Tetragonal K5AgO2Se from first principles

K5AgO2Se was derived from K5AgO2Po (P4/mmm; itself a constructed crystal) by replacing Po by Se.

HSE06: hybrid DFT (our DFT code), gave the structure
r2SCAN: meta-GGA DFT (our DFT code), relaxed for itself
PET-MAD-S 1.6: machine-learned potential, relaxed for itself
mBJ: DFT with a model potential (VASP), at the HSE06 geometry

Computing times, on virtual CPUs of a shared AMD EPYC server
Method | k-points | One run
HSE06 (our DFT code) | 5×5×3 | 1.8 min on 4 CPUs
r2SCAN (our DFT code) | 5×5×3 | 42 s on 1 CPU
mBJ (VASP) | 5×5×3 | not given
HISS (our DFT code) | 3×3×2 | 66 s on 2 CPUs
PET-MAD-S 1.6 | n/a | under 1 s on 1 CPU
One run is the wall time to compute the 9-atom cell from scratch, at fixed geometry with those k-points, plus any analysis of its bands, orbitals and charges, which differs between methods. Semilocal runs correct the energies, forces and stresses of HISS (our DFT code) for a coarse k-mesh, and a single run's time leaves them out.

data_K5AgO2Se
_symmetry_space_group_name_H-M 'P4/mmm'
_symmetry_Int_Tables_number 123
_cell_length_a 5.276
_cell_length_b 5.276
_cell_length_c 9.268
_cell_angle_alpha 90
_cell_angle_beta 90
_cell_angle_gamma 90
loop_
_atom_site_label
_atom_site_fract_x
_atom_site_fract_y
_atom_site_fract_z
O1 0 0 0.283
K1 0 0 0
K2 0 0.5 0.2442
Ag1 0 0 0.5
Se1 0.5 0.5 0

Property | Method and value
Band gap (eV) | HSE06 gives 2.78, r2SCAN gives 1.90, mBJ gives 3.26
Formation energy (eV/atom) | HSE06 gives −1.034, r2SCAN gives −1.164
Volume per atom (Å³) | HSE06 gives 28.66, r2SCAN gives 28.35, PET-MAD-S 1.6 gives 28.20
Bulk modulus (GPa) | HSE06 gives 25, r2SCAN gives 26, PET-MAD-S 1.6 gives 27
Harmonic-mean electron mass (m_e) | HSE06 gives 0.580, mBJ gives 0.779
Harmonic-mean hole mass (m_e) | HSE06 gives 1.96

In HSE06 the gap is indirect. AK13 in the program VASP disagrees on the harmonic-mean electron mass, giving 1.365 m_e.

At 0 K, PBEsol in our DFT code finds no imaginary vibration at the zone centre, though PET-MAD-S 1.6 finds a vibration that is very soft or unstable.